Relaxed structures: I4/mmm NbGa3(001) on Fm-3m SrO(100)

1 cell of NbGa3(001) on 1 of SrO(100), with [010] along [011]; the film is strained by −3.7% and −3.7% in the plane and +2.1% along its normal. The learned potential PET-MAD placed the film on the substrate, for up to three pairs of terminations. DFT then relaxed up to 6 Å on each side of the interface, with the rest of the substrate held and the rest of the film rigid, and the same atoms of each slab alone.

The interface (9 Ga, 3 Nb, 7 O and 7 Sr atoms), relaxed in r2SCAN+rVV10:
26
Lattice="3.6408 0 0 0 3.6408 0 0 0 43.2" pbc="T T F"
Sr 3.64 0 6.878
O 1.819 1.816 6.948
O 3.639 0.001 9.429
Sr 1.821 1.822 9.428
Sr 0 0 12.009
O 1.82 1.82 12.009
O 0 0 14.583
Sr 1.82 1.82 14.583
Sr 0 0 17.158
O 1.82 1.82 17.158
Sr 1.821 1.82 19.734
O 0.001 3.64 19.707
Sr 0.001 3.64 22.241
O 1.821 1.819 22.367
Nb 1.821 1.819 24.839
Ga 0.001 3.639 25.02
Ga 0.001 1.819 27.121
Ga 1.822 3.639 27.118
Nb 0.002 3.639 29.32
Ga 1.822 1.819 29.408
Ga 0.001 1.82 31.594
Ga 1.821 3.639 31.596
Nb 1.823 1.817 33.716
Ga 0.004 3.637 33.99
Ga 1.821 0 36.026
Ga 3.639 1.819 36.322

The strained slab of I4/mmm NbGa3(001) alone (9 Ga and 3 Nb atoms), relaxed in r2SCAN+rVV10:
12
Lattice="3.6408 0 0 0 3.6408 0 0 0 25.6" pbc="T T F"
Ga 0 3.638 6.778
Nb 1.821 1.818 7.308
Ga 0 1.818 9.392
Ga 1.82 3.639 9.389
Ga 1.82 1.817 11.597
Nb 0 3.638 11.675
Ga 3.64 1.82 13.898
Ga 1.819 3.638 13.901
Nb 1.821 1.816 16.021
Ga 0.002 3.636 16.295
Ga 1.819 3.64 18.33
Ga 3.637 1.818 18.627

The interface (9 Ga, 3 Nb, 7 O and 7 Sr atoms), relaxed in r2SCAN+rVV10:
26
Lattice="3.6408 0 0 0 3.6408 0 0 0 43.2" pbc="T T F"
Sr 3.64 0 6.532
O 1.819 1.816 6.603
O 3.639 0.001 9.083
Sr 1.821 1.822 9.082
Sr 0 0 11.663
O 1.82 1.82 11.663
O 0 0 14.238
Sr 1.82 1.82 14.238
Sr 0 0 16.812
O 1.82 1.82 16.812
Sr 1.825 1.819 19.394
O 0.005 3.64 19.413
O 1.829 1.819 21.876
Sr 0.009 3.639 21.98
Ga 0.049 1.812 25.138
Ga 1.868 3.632 25.138
Ga 0.047 3.632 27.279
Nb 1.867 1.812 27.534
Ga 0.048 1.812 29.689
Ga 1.869 3.632 29.689
Nb 0.049 3.632 31.891
Ga 1.87 1.811 32.054
Ga 0.05 1.813 34.189
Ga 1.87 3.632 34.191
Nb 1.87 1.811 36.248
Ga 0.053 3.628 36.636

The strained slab of I4/mmm NbGa3(001) alone (9 Ga and 3 Nb atoms), relaxed in r2SCAN+rVV10:
12
Lattice="3.6408 0 0 0 3.6408 0 0 0 25.6" pbc="T T F"
Ga 1.87 3.634 7.036
Ga 0.05 1.813 7.071
Ga 0.05 3.633 9.204
Nb 1.87 1.812 9.528
Ga 0.05 1.813 11.666
Ga 1.87 3.633 11.667
Nb 0.05 3.633 13.869
Ga 1.871 1.812 14.033
Ga 0.051 1.814 16.167
Ga 1.871 3.633 16.169
Nb 1.871 1.811 18.226
Ga 0.054 3.629 18.614
